Relaxed point defects in Sn3GeO8 (Immm)

Each is one defect in a periodic cell, named by the atoms that it adds and removes. Nearby atoms may have rearranged, and its site needn't be the most stable one. Unless it was free, the lattice is the bulk crystal's, which may come from another functional.

One interstitial Be atom (BeGe8O64Sn24, charge +2), loosely relaxed in r2SCAN:
97
Lattice="6.2383 6.609 -6.6272 6.2383 6.609 6.6272 6.2383 -6.609 -6.6272" pbc="T T T"
Sn 10.905 0.006 -9.957
O 12.469 1.336 -9.938
Sn 9.344 3.259 -9.91
Ge 12.473 3.271 -9.937
O 11.014 3.324 -8.687
O 13.93 3.29 -8.706
O 7.945 0.01 -7.922
O 10.814 -0.002 -7.887
O 15.537 4.695 -6.654
Sn 7.808 -3.331 -6.627
O 6.242 -2.026 -6.606
O 9.361 -1.968 -6.646
Ge 9.383 -0.004 -6.636
Sn 12.48 0.013 -6.636
O 9.343 1.964 -6.617
O 12.456 2.006 -6.634
Sn 7.793 3.308 -6.601
Sn 10.909 3.318 -6.616
Sn 14.003 3.303 -6.633
O 6.238 4.608 -6.619
O 12.469 4.622 -6.624
O 9.344 4.655 -6.615
Ge 9.345 6.611 -6.601
O 6.162 1.972 -6.4
O 7.899 -0.011 -5.425
O 10.818 -0.004 -5.393
O 7.894 6.616 -5.376
O 10.811 6.609 -5.38
O 14.149 6.628 -5.409
O 17.044 6.602 -5.404
Be 5.423 1.671 -4.954
O 7.679 -3.319 -4.568
O 4.802 3.137 -4.623
O 11.03 3.31 -4.553
O 13.934 3.283 -4.557
O 4.775 -3.304 -4.54
O 7.686 3.328 -4.529
O 6.175 1.348 -3.528
Sn 9.343 -3.311 -3.355
Sn 7.806 -0.019 -3.352
O 15.621 5.264 -3.371
Sn 14.047 6.572 -3.363
O 6.251 -1.36 -3.309
O 9.357 -1.315 -3.327
Sn 10.909 -0.006 -3.329
O 3.157 1.263 -3.292
O 9.344 1.3 -3.342
O 12.466 1.342 -3.311
Sn 3.105 3.266 -3.3
Sn 9.383 3.303 -3.305
Ge 12.476 3.293 -3.308
O 6.238 5.286 -3.33
O 9.356 5.307 -3.296
O 12.48 5.253 -3.287
Sn 7.817 6.635 -3.315
Sn 10.917 6.601 -3.327
O 9.376 7.915 -3.31
O 12.484 7.93 -3.309
O 15.585 7.885 -3.332
Sn 4.638 -0.155 -3.202
Ge 6.296 3.425 -3.227
O 4.81 3.312 -2.1
O 11.028 3.303 -2.054
O 13.931 3.289 -2.064
O 11.027 9.895 -2.112
O 7.718 3.302 -2.041
O 13.896 9.859 -2.035
O 7.875 0.049 -1.285
O 10.805 -0.016 -1.259
O 7.909 6.628 -1.25
O 1.668 -0.003 -1.241
O 4.576 -0.009 -1.209
O 10.816 6.623 -1.225
Sn 12.537 6.54 -0.135
Sn 10.864 10.054 -0.131
Sn 6.246 0.016 0.014
Ge 9.347 0.042 -0.032
Sn 12.476 0.014 -0.007
O 3.138 1.956 -0.009
O 6.249 2.019 -0.021
O 9.353 1.983 -0.009
O 12.472 2.002 0
Sn 4.695 3.312 -0.001
Sn 7.806 3.336 0.035
Sn 10.917 3.299 0.017
O 6.249 4.624 -0.014
Ge 9.346 6.657 -0.014
O 9.376 8.615 -0.016
O 9.39 4.701 0.064
O 7.923 6.658 1.241
O 10.91 6.837 1.311
O 4.791 3.3 2.057
O 7.696 3.286 2.086
Ge 6.243 3.292 3.289
O 6.241 5.258 3.31
O 9.3 5.258 3.291
Sn 7.787 6.621 3.314
